Relaxed crystal structures

CaRh3B2 (P6/mmm), relaxed in PBE:
{"group": "P6/mmm", "cell": {"a": 5.595, "c": 2.926}, "sites": [["Ca", "1a", 0, 0, 0], ["Rh", "3g", 0.5, 0, 0.5], ["B", "2c", "1/3", "2/3", 0]]}

GdPd2Al3 (P6/mmm), relaxed in PBE:
{"group": "P6/mmm", "cell": {"a": 5.422, "c": 4.234}, "sites": [["Gd", "1a", 0, 0, 0], ["Al", "3g", 0.5, 0, 0.5], ["Pd", "2c", "1/3", "2/3", 0]]}

SmPd2Al3 (P6/mmm), relaxed in PBE:
{"group": "P6/mmm", "cell": {"a": 5.442, "c": 4.239}, "sites": [["Sm", "1a", 0, 0, 0], ["Al", "3g", 0.5, 0, 0.5], ["Pd", "2c", "1/3", "2/3", 0]]}

SmPt2Al3 (P6/mmm), relaxed in PBE:
{"group": "P6/mmm", "cell": {"a": 5.464, "c": 4.203}, "sites": [["Sm", "1a", 0, 0, 0], ["Al", "3g", 0.5, 0, 0.5], ["Pt", "2c", "1/3", "2/3", 0]]}

SmRh2Al3 (P6/mmm), relaxed in PBE:
{"group": "P6/mmm", "cell": {"a": 5.46, "c": 4.091}, "sites": [["Sm", "1a", 0, 0, 0], ["Al", "3g", 0.5, 0, 0.5], ["Rh", "2c", "1/3", "2/3", 0]]}

CaPt2Al3 (P6/mmm), relaxed in PBE:
{"group": "P6/mmm", "cell": {"a": 5.524, "c": 4.133}, "sites": [["Ca", "1a", 0, 0, 0], ["Al", "3g", 0.5, 0, 0.5], ["Pt", "2c", "1/3", "2/3", 0]]}

GdRh3Si2 (P6/mmm), relaxed in PBE:
{"group": "P6/mmm", "cell": {"a": 5.542, "c": 3.671}, "sites": [["Gd", "1a", 0, 0, 0], ["Rh", "3g", 0.5, 0, 0.5], ["Si", "2c", "1/3", "2/3", 0]]}

ScRh3Si2 (P6/mmm), relaxed in PBE:
{"group": "P6/mmm", "cell": {"a": 5.432, "c": 3.661}, "sites": [["Sc", "1a", 0, 0, 0], ["Rh", "3g", 0.5, 0, 0.5], ["Si", "2c", "1/3", "2/3", 0]]}

YPt2Al3 (P6/mmm), relaxed in PBE:
{"group": "P6/mmm", "cell": {"a": 5.41, "c": 4.2}, "sites": [["Y", "1a", 0, 0, 0], ["Al", "3g", 0.5, 0, 0.5], ["Pt", "2c", "1/3", "2/3", 0]]}
